Relaxed structures from a DFT study of an O vacancy near the interface of monoclinic HfO2(001) on amorphous SiO2

They can include metastable forms and reference structures, such as a clean host or a free molecule. Learned potentials proposed many of the starting structures, and made any amorphous part.

A periodic cell (Hf50O177Si39, charge +2), relaxed in r2SCAN:
266
Lattice="11.4649 0 0 0.1224 11.5557 0 0 0 26.6217" pbc="T T T"
O 10.555 1.837 0.022
O 2.948 8.657 0.032
O 8.012 8.873 0.141
O 3.587 11.356 0.1
O 6.191 3.905 0.198
O 1.286 6.758 0.229
O 0.631 9.323 0.473
O 7.379 0.323 0.576
O 9.654 5.222 0.589
O 5.507 6.98 0.655
Hf 3.589 6.752 0.834
Hf 5.686 11.218 0.879
Hf 10.033 8.979 0.975
Hf 7.779 4.421 1.175
Hf 9.097 0.728 1.343
Hf 0.691 2.186 1.267
Hf 4.812 3.287 1.478
Hf 0.17 5.58 1.567
Hf 6.905 7.849 1.648
Hf 2.436 10.043 1.564
O 1.346 0.377 1.785
O 8.373 2.663 1.786
O 3.663 4.925 1.775
O 5.995 9.615 1.948
O 10.693 7.34 2.005
O 5.45 1.435 2.214
O 7.776 6.076 2.429
O 10.157 10.66 2.375
O 0.911 3.744 2.506
O 3.302 8.312 2.526
O 10.801 1.702 2.683
O 8.659 8.604 2.72
O 3.991 10.898 2.689
O 6.325 3.974 2.787
O 1.671 6.211 2.855
O 3.424 2.756 3.074
O 8.117 0.488 3.209
O 10.375 5.101 3.234
O 1.277 9.717 3.229
O 5.901 7.487 3.438
Hf 7.209 2.248 3.684
Hf 2.618 4.591 3.723
Hf 9.541 6.935 3.732
Hf 0.347 11.524 3.668
Hf 4.881 9.262 3.769
Hf 3.966 1.015 3.999
Hf 1.795 7.89 4.138
Hf 8.688 10.248 4.101
Hf 10.874 3.351 4.173
Hf 6.345 5.642 4.204
O 1.967 0.689 4.413
O 8.885 2.977 4.5
O 4.35 5.273 4.488
O 6.684 9.942 4.47
O 11.26 7.529 4.569
O 5.866 1.283 4.939
O 10.573 10.527 5.024
O 1.325 3.607 5.079
O 8.248 5.901 5.104
O 3.677 8.198 5.14
O 11.185 1.437 5.302
O 4.395 10.687 5.313
O 6.641 3.738 5.367
O 2.097 6.049 5.416
O 8.988 8.364 5.376
O 3.61 2.059 5.821
O 10.517 4.358 5.948
O 1.391 8.962 5.891
O 8.294 11.301 5.878
O 5.976 6.577 6.028
Hf 1.612 1.702 6.296
Hf 6.296 10.922 6.299
Hf 8.495 4.029 6.377
Hf 3.947 6.318 6.404
Hf 10.881 8.59 6.368
Hf 9.917 0.393 6.72
Hf 5.326 2.726 6.71
Hf 0.794 5.038 6.816
Hf 7.725 7.326 6.809
Hf 3.128 9.625 6.755
O 2.187 11.432 7.047
O 9.002 2.216 7.13
O 6.749 9.107 7.104
O 4.411 4.511 7.155
O 11.353 6.836 7.243
O 6.22 1.025 7.612
O 10.901 10.253 7.629
O 1.672 3.316 7.695
O 8.594 5.624 7.76
O 4.022 7.925 7.756
O 0.118 1.258 7.935
O 4.801 10.488 7.922
O 7.033 3.595 7.989
O 2.468 5.878 8.046
O 9.373 8.163 8.037
O 8.825 0.047 8.494
O 4.271 2.389 8.503
O 2.015 9.267 8.493
O 11.174 4.68 8.617
O 6.68 7.006 8.67
Hf 7.927 1.849 8.917
Hf 1.105 11.088 8.894
Hf 3.343 4.181 9.003
Hf 5.681 8.783 8.963
Hf 10.246 6.491 9.1
Hf 4.706 0.572 9.292
Hf 0.172 2.865 9.389
Hf 9.389 9.805 9.378
Hf 7.111 5.183 9.46
Hf 2.504 7.531 9.484
O 2.719 0.219 9.677
O 7.403 9.505 9.736
O 9.649 2.406 9.868
O 5.108 4.855 9.874
O 0.544 7.065 9.94
O 6.597 0.826 10.237
O 11.272 10.111 10.201
O 2.038 3.155 10.301
O 8.987 5.343 10.385
O 4.448 7.713 10.389
O 0.474 0.971 10.545
O 7.349 3.27 10.537
O 5.147 10.215 10.516
O 2.847 5.584 10.653
O 9.703 7.896 10.735
O 4.326 1.611 11.06
O 2.125 8.819 11.11
O 8.98 10.946 11.129
O 11.267 3.84 11.266
Hf 2.323 1.198 11.549
O 6.732 6.096 11.516
Hf 9.227 3.604 11.611
Hf 7.069 10.45 11.619
Hf 4.718 5.896 11.659
Hf 0.119 8.227 11.738
Hf 6.137 2.181 11.805
Hf 10.765 11.524 11.849
Hf 3.87 9.455 11.918
Hf 1.557 4.582 12.069
Hf 8.408 7.019 12.43
O 7.534 8.754 12.384
O 3.041 11.13 12.356
O 5.018 3.844 12.496
O 1.471 6.861 12.593
O 11.01 9.818 12.713
O 9.649 1.646 12.8
O 7.224 0.658 12.877
O 2.554 2.882 12.858
O 4.023 7.689 13.003
O 0.722 0.655 13.143
O 7.617 3.06 13.05
O 9.351 4.934 13.095
O 5.467 10.502 13.096
O 10.481 7.063 13.205
O 3.293 5.38 13.293
O 4.787 1.586 13.613
Si 4.01 3.096 13.567
Si 2.728 6.877 13.616
Si 8.26 1.695 13.661
O 0.466 4.769 13.679
Si 10.576 5.57 13.975
Si 5.049 0.038 14.264
O 1.62 9.832 14.277
O 8.046 6.935 14.391
Si 0.868 11.308 14.482
O 3.908 3.535 15.071
O 2.313 7.414 15.086
O 3.952 11.026 15.114
O 10.818 11.056 15.052
O 8.217 1.68 15.281
O 6.166 0.246 15.397
O 8.986 9.147 15.482
O 10.365 5.369 15.569
Si 1.62 8.811 15.556
O 1.561 0.436 15.723
Si 8.229 7.725 15.776
O 11.533 8.665 15.966
Si 10.359 9.804 15.992
Si 6.903 1.396 16.249
Si 2.925 11.134 16.344
O 6.008 2.749 16.433
O 6.785 8.009 16.422
Si 4.618 3.598 16.511
O 2.449 9.612 16.71
O 4.799 5.168 16.83
O 9.047 6.968 16.985
Si 10.239 5.881 17.104
O 3.533 2.982 17.525
O 10.191 10.348 17.488
O 3.425 0.336 17.615
O 0.187 6.535 17.552
O 7.21 0.809 17.721
O 4.591 7.726 17.685
Si 6.079 8.389 17.808
Si 4.228 6.165 17.981
O 6.211 9.983 17.99
O 2.65 5.977 18.193
O 9.955 4.767 18.297
Si 3.072 1.718 18.4
O 1.493 1.732 18.713
Si 1.209 6.368 18.788
Si 7.014 11.151 18.776
Si 10.041 10.606 19.062
O 6.729 7.736 19.16
O 5.025 5.721 19.32
O 10.728 0.392 19.442
O 8.452 10.708 19.394
O 1.335 7.747 19.605
O 3.953 1.797 19.74
Si 10.673 4.422 19.746
Si 0.359 1.498 19.849
O 0.616 5.229 19.777
O 10.726 9.394 19.902
O 5.9 0.013 19.986
O 10.991 2.864 19.993
Si 6.197 6.526 20.078
O 7.413 5.543 20.435
Si 0.707 8.933 20.469
O 1.784 10.153 20.459
Si 4.779 0.871 20.761
O 9.778 4.838 21.049
O 1.145 1.033 21.221
O 5.529 7.018 21.491
O 3.639 0 21.556
Si 2.157 11.265 21.583
O 5.632 1.838 21.741
Si 8.313 5.038 21.67
O 5.156 4.412 22.002
O 0.532 8.478 22.029
O 7.647 3.646 22.264
Si 6.106 3.181 22.469
Si 4.983 5.934 22.551
O 8.276 6.158 22.876
O 3.457 6.188 22.991
O 1.666 10.63 23.038
Si 0.736 9.311 23.387
O 5.871 5.992 23.916
O 10.762 9.715 24.009
O 5.799 2.832 24.073
Si 7.325 6.631 24.11
O 3.354 3.828 24.173
O 1.333 5.342 24.248
O 10.39 0.642 24.319
O 3.604 1.187 24.267
O 0.086 2.959 24.324
Si 2.931 5.401 24.3
O 7.192 8.221 24.311
Si 4.308 2.652 24.603
O 1.38 8.391 24.567
O 8.308 10.516 24.553
O 10.359 5.217 24.768
Si 9.871 10.773 24.812
Si 0.275 4.425 25.004
Si 11.283 1.638 25.168
Si 7.322 9.472 25.336
O 7.978 6.048 25.518
Si 2.993 0.96 25.746
O 3.512 5.97 25.664
O 1.367 1.247 25.818
Si 9.581 6.129 25.832
O 5.955 10.175 25.796
O 10.171 7.594 26.034
Si 1.428 8.228 26.161
O 3.91 2.346 26.292
O 9.999 10.784 26.443
O 0.637 4.097 26.596

A periodic cell (Hf50O177Si39, charge +1, net moment 1 μB), relaxed in r2SCAN:
266
Lattice="11.4649 0 0 0.1224 11.5557 0 0 0 26.6217" pbc="T T T"
O 10.519 1.774 0.025
O 0.979 6.641 0.076
O 2.788 8.471 0.096
O 7.861 8.845 0.114
O 6.127 3.984 0.206
O 9.637 5.285 0.53
O 0.511 9.269 0.481
O 7.41 0.324 0.596
O 5.464 6.949 0.716
Hf 5.69 11.424 0.752
Hf 3.561 6.72 0.944
Hf 9.935 9.016 0.967
Hf 0.769 2.248 1.163
Hf 7.709 4.48 1.163
Hf 9.132 0.803 1.375
Hf 4.725 3.17 1.376
Hf 2.347 10.104 1.419
Hf 0.096 5.552 1.555
O 1.19 0.33 1.672
O 3.629 4.856 1.75
Hf 6.822 7.935 1.673
O 8.342 2.721 1.761
O 5.904 9.704 1.873
O 10.597 7.34 1.956
O 5.524 1.465 2.34
O 7.745 6.141 2.431
O 10.118 10.691 2.353
O 0.907 3.765 2.495
O 3.311 8.382 2.521
O 3.903 11.038 2.489
O 10.814 1.734 2.689
O 1.71 6.285 2.721
O 8.6 8.661 2.704
O 6.295 4.027 2.764
O 8.145 0.569 3.244
O 3.553 2.844 3.22
O 10.346 5.12 3.235
O 1.256 9.744 3.177
O 5.871 7.572 3.476
Hf 0.221 -0.001 3.603
Hf 7.153 2.309 3.664
Hf 2.618 4.62 3.668
Hf 9.502 6.968 3.696
Hf 4.828 9.349 3.666
Hf 3.975 1.042 3.977
Hf 10.865 3.343 4.133
Hf 1.788 7.941 4.072
Hf 8.664 10.306 4.072
Hf 6.324 5.677 4.16
O 1.951 0.763 4.343
O 4.325 5.38 4.441
O 6.652 10.029 4.417
O 8.866 3.033 4.479
O 11.241 7.569 4.509
O 5.872 1.314 4.99
O 10.555 10.562 4.994
O 1.32 3.63 5.06
O 8.229 5.929 5.093
O 3.656 8.246 5.112
O 4.347 10.733 5.229
O 11.169 1.465 5.295
O 6.608 3.779 5.345
O 8.963 8.389 5.347
O 2.061 6.08 5.356
O 1.369 8.989 5.849
O 3.604 2.024 5.861
O 10.508 4.369 5.938
O 8.28 11.298 5.895
O 5.962 6.584 6.028
Hf 6.275 10.962 6.247
Hf 1.602 1.733 6.254
Hf 8.489 4.055 6.33
Hf 3.929 6.356 6.344
Hf 10.865 8.618 6.309
Hf 9.913 0.417 6.679
Hf 5.318 2.745 6.686
Hf 3.108 9.65 6.698
Hf 0.782 5.061 6.76
Hf 7.709 7.348 6.77
O 2.143 11.443 6.996
O 8.981 2.236 7.103
O 4.367 4.529 7.101
O 6.722 9.127 7.062
O 11.325 6.856 7.195
O 6.217 1.045 7.617
O 10.888 10.274 7.6
O 1.662 3.345 7.673
O 8.586 5.65 7.747
O 4.01 7.956 7.726
O 0.106 1.287 7.918
O 4.778 10.525 7.864
O 7.025 3.627 7.966
O 2.451 5.916 8.002
O 9.36 8.19 8.012
O 8.837 0.082 8.489
O 4.285 2.432 8.508
O 2.005 9.291 8.454
O 11.169 4.709 8.596
O 6.676 7.037 8.658
Hf 1.095 11.111 8.847
Hf 7.923 1.875 8.884
Hf 5.672 8.809 8.906
Hf 3.33 4.211 8.951
Hf 10.238 6.514 9.053
Hf 4.711 0.596 9.251
Hf 9.385 9.834 9.332
Hf 0.165 2.893 9.352
Hf 7.114 5.206 9.42
Hf 2.5 7.555 9.426
O 2.713 0.251 9.631
O 7.397 9.531 9.702
O 5.106 4.895 9.836
O 9.643 2.443 9.854
O 0.535 7.104 9.89
O 6.598 0.842 10.219
O 11.265 10.129 10.169
O 2.031 3.177 10.274
O 8.98 5.374 10.384
O 4.439 7.736 10.359
O 0.47 0.992 10.522
O 7.341 3.298 10.516
O 5.138 10.237 10.469
O 2.838 5.602 10.609
O 9.695 7.91 10.723
O 4.325 1.614 11.04
O 2.116 8.842 11.069
O 8.975 10.957 11.11
O 11.261 3.871 11.245
Hf 2.323 1.212 11.504
O 6.731 6.125 11.52
Hf 9.225 3.64 11.589
Hf 4.721 5.921 11.61
Hf 7.065 10.462 11.576
Hf 0.12 8.247 11.69
Hf 6.137 2.197 11.769
Hf 10.761 11.539 11.811
Hf 3.859 9.467 11.865
Hf 1.56 4.595 12.02
O 3.02 11.138 12.321
Hf 8.427 7.046 12.403
O 7.541 8.772 12.37
O 5.015 3.854 12.466
O 1.474 6.872 12.54
O 11.013 9.835 12.682
O 9.645 1.653 12.777
O 2.548 2.89 12.827
O 7.212 0.666 12.852
O 7.614 3.072 13.03
O 4.009 7.721 12.98
O 0.701 0.663 13.135
O 9.369 4.936 13.121
O 5.453 10.507 13.057
O 10.504 7.073 13.174
O 3.301 5.396 13.256
Si 4.004 3.103 13.528
O 4.782 1.594 13.587
Si 8.253 1.701 13.625
Si 2.721 6.887 13.57
O 0.494 4.783 13.656
Si 10.611 5.591 13.963
Si 5.029 0.042 14.217
O 1.594 9.828 14.256
O 8.133 6.99 14.399
Si 0.831 11.298 14.456
O 3.902 3.518 15.045
O 2.283 7.4 15.047
O 10.78 11.038 15.031
O 3.919 11.045 15.067
O 8.202 1.665 15.251
O 6.139 0.225 15.368
Si 1.595 8.795 15.52
O 10.48 5.429 15.585
O 1.516 0.407 15.723
O 8.93 9.182 15.686
Si 8.253 7.69 15.831
O 11.507 8.654 15.941
Si 10.365 9.822 16.031
Si 6.894 1.362 16.213
Si 2.901 11.111 16.302
O 5.999 2.714 16.433
Si 4.608 3.565 16.484
O 6.785 7.775 16.489
O 2.441 9.583 16.674
O 4.755 5.138 16.81
O 9.09 6.935 17.03
Si 10.318 5.898 17.129
O 3.535 2.934 17.509
O 10.38 10.435 17.521
O 3.42 0.283 17.588
O 7.226 0.742 17.673
O 0.205 6.634 17.651
O 4.59 7.672 17.744
Si 6.114 8.252 17.863
O 6.384 9.837 17.924
Si 4.212 6.107 17.994
O 2.634 5.965 18.241
O 10.067 4.752 18.309
Si 3.143 1.662 18.398
Si 7.097 11.055 18.707
O 1.59 1.687 18.822
Si 1.235 6.437 18.872
Si 10.148 10.66 19.086
O 5.002 5.585 19.305
O 6.664 7.629 19.279
O 8.549 10.706 19.361
O 10.795 0.443 19.568
O 4.096 1.717 19.692
O 1.45 7.813 19.7
Si 10.717 4.462 19.801
O 0.612 5.344 19.89
O 10.854 9.458 19.931
O 6.037 11.361 19.89
Si 0.445 1.537 19.95
O 11.125 2.923 20.073
Si 6.134 6.365 20.142
O 7.358 5.38 20.464
Si 0.814 9.013 20.534
O 1.915 10.217 20.625
Si 4.953 0.801 20.696
O 9.758 4.827 21.064
O 1.236 1.078 21.352
O 3.796 0.043 21.608
O 5.968 1.684 21.561
O 5.416 6.74 21.565
Si 8.294 4.974 21.717
Si 2.329 11.373 21.662
O 5.164 4.097 22.046
O 0.62 8.657 22.111
O 7.707 3.586 22.385
Si 6.209 2.948 22.52
Si 4.966 5.6 22.625
O 8.224 6.169 22.844
O 3.467 5.728 23.142
O 1.915 10.767 23.313
Si 0.726 9.403 23.508
O 5.907 5.687 23.946
O 5.846 2.377 24.008
O 10.821 10.052 23.962
Si 7.255 6.53 24.115
O 3.432 1.119 24.195
O 1.495 4.717 24.23
O 9.706 0.792 24.316
O 10.935 3.064 24.336
O 6.887 8.08 24.35
O 8.198 10.244 24.434
Si 3.033 5.04 24.551
O 1.284 8.41 24.608
O 10.557 5.541 24.727
Si 2.272 0.192 24.812
Si 9.643 10.805 24.793
Si 4.49 2.197 24.871
O 3.737 3.613 24.916
Si 10.847 1.645 25.041
Si 0.16 4.372 25.001
O 0.888 1 25.061
Si 7.146 9.366 25.316
O 8.009 6.004 25.47
O 5.861 10.236 25.736
O 3.349 6.004 25.76
Si 9.597 6.237 25.805
O 10.021 7.764 25.953
O 2.807 10.966 26.115
Si 1.278 8.135 26.203
O 4.759 1.652 26.396
O 9.866 10.771 26.396
O 0.496 4.022 26.584

A periodic cell (Hf50O177Si39, charge +1, net moment 1 μB), relaxed in r2SCAN:
266
Lattice="11.4649 0 0 0.1224 11.5557 0 0 0 26.6217" pbc="T T T"
O 0.602 4.052 -0.001
O 10.457 1.837 0.067
O 2.887 8.642 0.068
O 7.948 8.882 0.125
O 3.415 11.353 0.104
O 1.178 6.747 0.178
O 6.318 4.179 0.284
O 9.715 5.307 0.533
O 0.606 9.343 0.491
O 7.352 0.359 0.593
O 5.456 7.044 0.741
Hf 5.584 11.425 0.776
Hf 3.553 6.777 0.923
Hf 10.013 9.025 0.985
Hf 0.673 2.177 1.223
Hf 7.904 4.505 1.266
Hf 9.057 0.762 1.368
Hf 4.966 3.308 1.477
Hf 0.179 5.586 1.563
Hf 2.422 10.08 1.557
O 3.678 4.872 1.707
Hf 6.851 7.98 1.665
O 1.276 0.373 1.788
O 8.373 2.683 1.834
O 5.916 9.735 1.905
O 10.683 7.362 2.002
O 5.565 1.486 2.418
O 10.156 10.698 2.381
O 0.929 3.752 2.494
O 7.791 6.181 2.459
O 3.311 8.377 2.554
O 10.808 1.745 2.698
O 8.651 8.664 2.723
O 3.945 11 2.694
O 6.398 4.028 2.848
O 1.75 6.251 2.789
O 3.485 2.788 3.075
O 10.353 5.111 3.204
O 8.153 0.53 3.268
O 1.271 9.746 3.261
O 5.909 7.574 3.485
Hf 0.235 0.005 3.664
Hf 7.204 2.269 3.734
Hf 2.653 4.586 3.673
Hf 9.538 6.976 3.715
Hf 4.879 9.353 3.745
Hf 4.006 1.066 4.019
Hf 1.813 7.923 4.135
Hf 8.701 10.286 4.109
Hf 10.892 3.369 4.16
Hf 6.36 5.708 4.2
O 1.976 0.753 4.407
O 8.91 3.019 4.526
O 4.361 5.328 4.46
O 6.69 10.01 4.469
O 11.274 7.542 4.563
O 10.584 10.555 5.038
O 5.894 1.31 5.051
O 1.345 3.638 5.067
O 8.262 5.932 5.116
O 3.687 8.242 5.146
O 11.19 1.469 5.315
O 4.399 10.73 5.322
O 6.651 3.774 5.399
O 2.103 6.079 5.4
O 8.996 8.388 5.374
O 3.622 2.102 5.844
O 10.538 4.394 5.945
O 1.4 8.976 5.903
O 8.31 11.31 5.918
O 5.985 6.596 6.047
Hf 1.629 1.73 6.283
Hf 6.309 10.956 6.306
Hf 8.518 4.051 6.372
Hf 3.954 6.346 6.385
Hf 10.892 8.611 6.355
Hf 9.937 0.415 6.72
Hf 5.351 2.749 6.729
Hf 3.142 9.649 6.746
Hf 0.811 5.065 6.794
Hf 7.739 7.346 6.806
O 2.19 11.453 7.042
O 9.013 2.237 7.143
O 6.755 9.121 7.105
O 4.413 4.537 7.15
O 11.359 6.856 7.241
O 10.915 10.271 7.635
O 6.239 1.041 7.661
O 1.683 3.346 7.693
O 8.608 5.647 7.771
O 4.034 7.945 7.758
O 0.133 1.282 7.941
O 4.811 10.51 7.924
O 7.049 3.615 8.007
O 2.476 5.907 8.039
O 9.384 8.184 8.037
O 8.854 0.07 8.514
O 4.285 2.413 8.522
O 2.034 9.29 8.498
O 11.184 4.699 8.616
O 6.694 7.024 8.681
Hf 7.94 1.864 8.922
Hf 1.118 11.107 8.886
Hf 3.35 4.202 8.988
Hf 5.694 8.798 8.953
Hf 10.258 6.505 9.088
Hf 4.728 0.589 9.295
Hf 0.186 2.887 9.379
Hf 9.405 9.823 9.37
Hf 7.125 5.199 9.457
Hf 2.518 7.55 9.468
O 2.734 0.237 9.674
O 7.417 9.523 9.733
O 9.666 2.423 9.876
O 5.119 4.872 9.873
O 0.557 7.086 9.93
O 11.287 10.123 10.201
O 6.616 0.832 10.258
O 2.049 3.168 10.299
O 8.996 5.361 10.399
O 4.457 7.725 10.391
O 0.488 0.984 10.547
O 7.361 3.281 10.549
O 5.16 10.224 10.515
O 2.855 5.595 10.647
O 9.716 7.905 10.736
O 4.34 1.616 11.07
O 2.134 8.829 11.11
O 8.993 10.949 11.138
O 11.279 3.857 11.265
Hf 2.337 1.203 11.541
O 6.739 6.104 11.521
Hf 9.24 3.61 11.609
Hf 4.729 5.905 11.65
Hf 7.083 10.452 11.616
Hf 0.133 8.234 11.728
Hf 6.154 2.185 11.811
Hf 10.779 11.529 11.842
Hf 3.88 9.457 11.909
Hf 1.571 4.587 12.055
Hf 8.427 7.019 12.409
O 7.55 8.753 12.383
O 3.047 11.133 12.355
O 5.03 3.847 12.502
O 1.482 6.864 12.583
O 11.025 9.823 12.71
O 9.662 1.647 12.803
O 7.235 0.655 12.884
O 2.562 2.884 12.854
O 4.027 7.7 13.008
O 7.631 3.059 13.064
O 9.368 4.932 13.097
O 5.473 10.496 13.095
O 0.725 0.653 13.152
O 10.497 7.064 13.202
O 3.306 5.384 13.29
O 4.797 1.583 13.615
Si 4.018 3.093 13.561
Si 2.734 6.878 13.609
Si 8.274 1.69 13.663
O 0.489 4.773 13.677
Si 10.596 5.571 13.966
Si 5.047 0.032 14.257
O 1.617 9.822 14.277
O 8.058 6.915 14.376
Si 0.857 11.293 14.48
O 10.804 11.036 15.045
O 3.907 3.513 15.072
O 2.309 7.402 15.082
O 3.94 11.031 15.104
O 8.228 1.654 15.285
O 6.164 0.224 15.393
O 8.96 9.123 15.492
O 10.384 5.358 15.56
Si 1.613 8.796 15.551
O 1.541 0.412 15.735
Si 8.225 7.684 15.77
O 11.524 8.649 15.956
Si 10.343 9.781 15.98
Si 6.91 1.366 16.245
Si 2.917 11.118 16.338
O 6.023 2.725 16.427
O 6.776 7.89 16.436
Si 4.633 3.573 16.503
O 2.448 9.593 16.704
O 4.806 5.146 16.81
O 9.059 6.946 16.98
Si 10.248 5.86 17.094
O 3.564 2.957 17.533
O 10.177 10.329 17.475
O 3.431 0.311 17.61
O 0.185 6.527 17.555
O 7.207 0.762 17.712
O 4.584 7.68 17.705
Si 6.092 8.299 17.826
Si 4.215 6.117 17.974
O 6.286 9.89 17.954
O 2.636 5.934 18.166
O 9.962 4.738 18.275
Si 3.094 1.694 18.401
O 1.51 1.728 18.69
Si 1.208 6.337 18.784
Si 7.025 11.088 18.753
Si 10.049 10.581 19.049
O 6.693 7.641 19.202
O 4.985 5.632 19.311
O 10.749 0.363 19.413
O 8.464 10.689 19.4
O 1.349 7.708 19.61
O 3.972 1.752 19.744
Si 10.667 4.393 19.731
Si 0.369 1.481 19.817
O 0.613 5.196 19.765
O 10.737 9.362 19.874
O 5.972 11.448 19.923
O 10.984 2.834 19.963
Si 6.162 6.403 20.097
O 7.375 5.402 20.413
O 1.792 10.126 20.415
Si 0.714 8.904 20.456
Si 4.806 0.803 20.744
O 9.769 4.808 21.025
O 1.164 1.017 21.18
O 5.494 6.83 21.527
Si 2.161 11.242 21.535
O 3.767 11.52 21.553
O 5.764 1.699 21.677
Si 8.303 4.971 21.663
O 0.522 8.469 22.016
O 5.199 4.201 22.066
O 7.702 3.571 22.301
Si 6.186 2.997 22.521
Si 5.026 5.72 22.606
O 8.26 6.164 22.798
O 1.635 10.62 22.975
O 3.518 5.866 23.097
Si 0.698 9.314 23.375
O 5.945 5.849 23.94
O 10.724 9.76 23.954
O 5.927 2.534 24.072
Si 7.341 6.62 24.074
O 10.189 0.663 24.309
O 1.552 4.905 24.257
O 7.068 8.195 24.307
O 3.571 1.18 24.445
O 11.245 2.982 24.367
Si 3.103 5.194 24.512
O 8.24 10.454 24.516
O 1.331 8.412 24.566
O 10.585 5.45 24.743
Si 9.786 10.755 24.795
Si 4.581 2.374 24.948
O 3.772 3.756 24.886
Si 0.283 4.375 25.023
Si 11.109 1.622 25.177
Si 2.572 0.234 25.316
Si 7.235 9.459 25.328
O 8.091 6.091 25.428
O 1.185 1.198 25.72
O 3.459 6.158 25.71
Si 9.665 6.24 25.787
O 5.902 10.238 25.782
O 10.16 7.736 26.007
Si 1.379 8.233 26.165
O 9.943 10.776 26.421
O 4.849 1.955 26.517
